Relaxed structures from a DFT study of CHCHCCH2O adsorbed on Ru(10-11)

They can include metastable forms and reference structures, such as a clean host or a free molecule. Learned potentials proposed many of the starting structures, and made any amorphous part.

A slab (C4H4ORu56), relaxed in rev-vdW-DF2 with the first 28 atoms held:
65
Lattice="9.7555 0 0 -4.8777 9.4871 0 0 0 22.5" pbc="T T F"
Ru 3.493 0 6
Ru 8.371 1.355 6
Ru 3.493 2.711 6
Ru -1.385 4.066 6
Ru 3.493 5.421 6
Ru -1.385 6.777 6
Ru 3.493 8.132 6
Ru 0.866 0 6.343
Ru 5.743 1.355 6.343
Ru 0.866 2.711 6.343
Ru 5.744 4.066 6.343
Ru 0.866 5.421 6.343
Ru 5.744 6.777 6.343
Ru 0.866 8.132 6.343
Ru 7.241 0 8.058
Ru 2.363 1.355 8.058
Ru 7.241 2.711 8.058
Ru 2.363 4.066 8.058
Ru -2.515 5.421 8.058
Ru 2.363 6.777 8.058
Ru -2.515 8.132 8.058
Ru 4.614 0 8.401
Ru -0.264 1.355 8.401
Ru 4.614 2.711 8.401
Ru -0.264 4.066 8.401
Ru 4.614 5.421 8.401
Ru -0.264 6.777 8.401
Ru 4.614 8.132 8.401
Ru 1.223 0 10.123
Ru 1.241 2.703 10.128
Ru 6.069 4.08 10.103
Ru 1.227 5.415 10.142
Ru 6.094 6.789 10.102
Ru 6.105 1.37 10.152
Ru 1.226 8.158 10.163
Ru 8.349 0.013 10.479
Ru 3.475 1.352 10.495
Ru -1.402 2.743 10.502
Ru 3.468 4.072 10.479
Ru -1.405 5.42 10.513
Ru 3.464 6.783 10.473
Ru -1.403 8.139 10.488
Ru 0.17 1.342 12.136
Ru 5.037 2.737 12.136
Ru 5.009 5.427 12.144
Ru 5.063 8.13 12.129
Ru 5.019 0.01 12.198
Ru 0.115 4.082 12.235
Ru 0.149 6.793 12.15
Ru 7.244 1.345 12.418
Ru 2.349 2.748 12.414
Ru 2.378 5.427 12.426
Ru 2.408 8.143 12.434
Ru 2.332 0.033 12.527
Ru 7.201 4.069 12.526
Ru -2.56 6.761 12.518
C -0.999 4.378 13.935
C -0.925 6.905 13.882
O -1.021 9.343 13.92
C -1.416 5.674 14.415
H -1.025 3.566 14.677
C -0.93 8.155 14.722
H 0.013 8.227 15.298
H -1.986 5.707 15.359
H -1.776 8.161 15.437

A slab (C4H4ORu56), relaxed in rev-vdW-DF2 with the first 28 atoms held:
65
Lattice="9.7555 0 0 -4.8777 9.4871 0 0 0 22.5" pbc="T T F"
Ru 3.493 0 6
Ru 8.371 1.355 6
Ru 3.493 2.711 6
Ru -1.385 4.066 6
Ru 3.493 5.421 6
Ru -1.385 6.777 6
Ru 3.493 8.132 6
Ru 0.866 0 6.343
Ru 5.743 1.355 6.343
Ru 0.866 2.711 6.343
Ru 5.744 4.066 6.343
Ru 0.866 5.421 6.343
Ru 5.744 6.777 6.343
Ru 0.866 8.132 6.343
Ru 7.241 0 8.058
Ru 2.363 1.355 8.058
Ru 7.241 2.711 8.058
Ru 2.363 4.066 8.058
Ru -2.515 5.421 8.058
Ru 2.363 6.777 8.058
Ru -2.515 8.132 8.058
Ru 4.614 0 8.401
Ru -0.264 1.355 8.401
Ru 4.614 2.711 8.401
Ru -0.264 4.066 8.401
Ru 4.614 5.421 8.401
Ru -0.264 6.777 8.401
Ru 4.614 8.132 8.401
Ru 1.248 5.442 10.139
Ru 6.096 6.779 10.147
Ru 1.223 0.017 10.153
Ru 6.108 1.363 10.167
Ru 1.243 2.713 10.154
Ru 6.119 4.073 10.16
Ru 1.222 8.138 10.151
Ru 8.343 0.009 10.489
Ru 3.484 1.357 10.479
Ru -1.391 2.712 10.469
Ru 3.477 4.082 10.475
Ru -1.398 5.419 10.486
Ru 3.487 6.799 10.471
Ru -1.408 8.143 10.49
Ru 5.017 0.015 12.141
Ru 0.123 1.334 12.141
Ru 4.999 2.711 12.12
Ru 0.117 4.073 12.108
Ru 5.029 5.439 12.122
Ru 0.153 6.777 12.143
Ru 5.018 8.134 12.139
Ru -2.523 6.777 12.419
Ru 2.344 8.14 12.423
Ru -2.524 9.466 12.424
Ru 7.247 1.308 12.505
Ru 2.397 2.66 12.525
Ru 7.23 4.136 12.51
Ru 2.368 5.483 12.51
C 0.329 3.211 13.9
O 7.663 2.712 13.977
C 2.635 4.17 14.052
C 1.607 3.304 14.542
C -0.861 2.759 14.71
H 3.54 4.25 14.668
H -0.7 1.772 15.187
H 1.786 2.732 15.466
H -1.008 3.504 15.518

A slab (C4H4ORu56), relaxed in rev-vdW-DF2 with the first 28 atoms held:
65
Lattice="9.7555 0 0 -4.8777 9.4871 0 0 0 22.5" pbc="T T F"
Ru 3.493 0 6
Ru 8.371 1.355 6
Ru 3.493 2.711 6
Ru -1.385 4.066 6
Ru 3.493 5.421 6
Ru -1.385 6.777 6
Ru 3.493 8.132 6
Ru 0.866 0 6.343
Ru 5.743 1.355 6.343
Ru 0.866 2.711 6.343
Ru 5.744 4.066 6.343
Ru 0.866 5.421 6.343
Ru 5.744 6.777 6.343
Ru 0.866 8.132 6.343
Ru 7.241 0 8.058
Ru 2.363 1.355 8.058
Ru 7.241 2.711 8.058
Ru 2.363 4.066 8.058
Ru -2.515 5.421 8.058
Ru 2.363 6.777 8.058
Ru -2.515 8.132 8.058
Ru 4.614 0 8.401
Ru -0.264 1.355 8.401
Ru 4.614 2.711 8.401
Ru -0.264 4.066 8.401
Ru 4.614 5.421 8.401
Ru -0.264 6.777 8.401
Ru 4.614 8.132 8.401
Ru 6.076 4.077 10.098
Ru 1.239 5.422 10.138
Ru 6.082 6.782 10.081
Ru -3.657 9.484 10.127
Ru 6.102 1.369 10.156
Ru 1.231 2.713 10.152
Ru 1.208 8.145 10.18
Ru 8.341 0.008 10.482
Ru 3.471 1.351 10.501
Ru -1.405 2.735 10.502
Ru 3.476 4.067 10.476
Ru -1.4 5.419 10.515
Ru 3.461 6.788 10.466
Ru -1.408 8.131 10.499
Ru 0.17 1.337 12.139
Ru 5.049 2.743 12.14
Ru 5.061 5.424 12.13
Ru 5.054 8.124 12.131
Ru 5.013 0.004 12.207
Ru 0.14 4.07 12.21
Ru 0.156 6.778 12.189
Ru 7.238 1.341 12.422
Ru 2.368 2.739 12.421
Ru 2.409 5.423 12.413
Ru 2.408 8.143 12.435
Ru 2.33 0.03 12.534
Ru -2.568 6.782 12.501
Ru 7.243 4.061 12.551
C -1.067 6.877 13.895
O -1.024 9.318 13.932
C -1.023 4.343 13.951
C -0.508 5.635 14.327
H -0.851 3.534 14.676
C -0.931 8.124 14.729
H 0.243 5.663 15.137
H 0.045 8.145 15.254
H -1.736 8.176 15.487

A slab (C4H4ORu56), relaxed in rev-vdW-DF2 with the first 28 atoms held:
65
Lattice="9.7555 0 0 -4.8777 9.4871 0 0 0 22.5" pbc="T T F"
Ru 3.493 0 6
Ru 8.371 1.355 6
Ru 3.493 2.711 6
Ru -1.385 4.066 6
Ru 3.493 5.421 6
Ru -1.385 6.777 6
Ru 3.493 8.132 6
Ru 0.866 0 6.343
Ru 5.743 1.355 6.343
Ru 0.866 2.711 6.343
Ru 5.744 4.066 6.343
Ru 0.866 5.421 6.343
Ru 5.744 6.777 6.343
Ru 0.866 8.132 6.343
Ru 7.241 0 8.058
Ru 2.363 1.355 8.058
Ru 7.241 2.711 8.058
Ru 2.363 4.066 8.058
Ru -2.515 5.421 8.058
Ru 2.363 6.777 8.058
Ru -2.515 8.132 8.058
Ru 4.614 0 8.401
Ru -0.264 1.355 8.401
Ru 4.614 2.711 8.401
Ru -0.264 4.066 8.401
Ru 4.614 5.421 8.401
Ru -0.264 6.777 8.401
Ru 4.614 8.132 8.401
Ru 1.222 2.727 10.132
Ru 1.231 5.42 10.143
Ru 6.114 6.793 10.149
Ru 1.224 0.017 10.151
Ru 6.107 1.367 10.15
Ru 6.112 4.058 10.176
Ru 1.217 8.137 10.154
Ru 8.345 0.017 10.488
Ru 3.471 1.356 10.468
Ru -1.397 2.721 10.5
Ru 3.491 4.079 10.481
Ru -1.415 5.423 10.477
Ru 3.494 6.78 10.477
Ru -1.398 8.14 10.477
Ru 4.963 2.669 12.133
Ru 0.173 4.059 12.136
Ru 0.144 6.793 12.124
Ru 5.008 8.152 12.138
Ru 0.143 9.477 12.126
Ru 0.178 1.387 12.151
Ru 5.023 5.422 12.156
Ru 2.344 0.002 12.42
Ru 7.248 1.327 12.427
Ru 2.337 5.463 12.409
Ru 2.353 8.132 12.421
Ru -2.504 6.904 12.487
Ru 2.354 2.757 12.563
Ru 7.27 4.008 12.555
O 3.946 2.73 13.931
C 5.51 4.614 13.973
C -1.965 5.592 13.952
H -1.002 5.657 14.478
C 6.763 4.84 14.601
C 4.483 3.8 14.734
H 3.658 4.454 15.074
H 4.937 3.321 15.623
H 6.981 4.336 15.556
